Relaxed point defects in LiNb3O8 (P21/c)

Each is one defect in a periodic cell, named by the atoms that it adds and removes. Nearby atoms may have rearranged, and its site needn't be the most stable one. Unless it was free, the lattice is the bulk crystal's, which may come from another functional.

One Nb vacancy (Li8Nb23O64, net moment 1 μB), relaxed in r2SCAN:
95
Lattice="7.4912 -5.0252 0.0001 7.4912 5.0252 0.0001 -12.051 0 14.6348" pbc="T T T"
O 6.302 -2.095 0.444
O 2.52 -0.542 0.542
O 9.829 -0.592 0.689
O 6.259 2.764 0.764
Li 1.539 1.058 1.009
Nb 5.57 -3.503 1.129
Li 9.075 1.281 1.144
Nb 5.139 1.255 1.168
O 3.685 -2.884 1.434
O -0.306 0.308 1.397
O 3.519 2.182 1.403
O 7.156 0.349 1.733
O 12.345 -0.465 2.254
O 4.619 -0.286 2.291
O 8.638 2.969 2.254
Nb 3.116 -1.384 2.436
Nb 10.694 -1.121 2.427
Nb 6.971 3.729 2.378
O 7.309 -0.623 2.629
O 5.851 -3.135 3.097
O 2.088 0.344 3.142
O 9.691 0.384 3.18
O 5.842 2.163 3.178
O 6.933 -0.331 3.893
O 3.004 2.864 3.981
O 3.156 -2.162 4.144
O -0.585 -0.454 4.154
Nb -1.625 1.217 4.818
Nb 2.244 1.181 4.763
Nb 2.227 -3.809 4.905
Nb 5.844 1.349 4.925
O 0.535 -2.916 5.044
O 4.177 0.556 5.015
O 0.548 2.089 5.013
O -3.302 0.471 5.056
O 5.733 -2.17 5.793
O 1.704 -0.375 5.841
O 9.154 -0.402 5.79
O 5.654 2.876 5.914
Li 3.861 -1.28 6.133
Nb 7.527 -1.398 6.233
Nb 0.032 -1.212 6.229
Li 3.813 3.808 6.224
O 6.611 0.257 6.394
O -0.89 0.348 6.603
O 2.765 -3.051 6.742
O 2.783 2.037 6.722
O 0.23 -1.991 7.884
O 0.227 2.997 7.916
O 3.938 -0.32 8.004
O -3.573 -0.331 8.054
Nb -4.555 1.245 8.443
Nb 3.041 1.302 8.371
Li -0.88 1.266 8.465
Li -0.695 -3.741 8.589
O -2.694 2.188 8.748
O -2.671 -2.826 8.763
O -6.174 0.367 8.793
O 1.354 0.399 8.773
O 2.452 -2.105 9.573
O -1.178 -0.492 9.586
O 6.328 -0.507 9.578
O 2.478 2.921 9.578
Nb -2.859 -1.214 9.723
Nb 4.648 -1.238 9.682
Nb 0.799 -1.145 9.762
Nb 0.758 3.725 9.895
O -0.117 -2.85 10.515
O -3.871 0.432 10.486
O 3.629 0.411 10.451
O -0.088 2.161 10.572
O 0.86 -0.348 11.438
O -2.89 -2.077 11.493
O -6.62 -0.328 11.476
O -2.9 2.934 11.457
Nb -3.899 -3.747 12.167
Nb -3.899 1.318 12.219
Nb -7.545 1.376 12.187
O -5.543 -2.996 12.323
O -9.194 0.42 12.359
O -1.73 0.392 12.415
Nb -0.029 1.239 12.356
O -5.576 2.037 12.391
O -0.604 2.907 13.139
O -0.638 -2.096 13.181
O -4.074 -0.31 13.194
O 3.429 -0.317 13.173
Li -5.943 -1.147 13.392
Nb -2.281 3.79 13.503
Nb -2.36 -1.268 13.568
Li 1.614 -1.218 13.602
O -3.186 -2.886 13.921
O -3.175 2.173 13.912
O -6.983 0.559 14.115
O 0.557 0.552 14.082
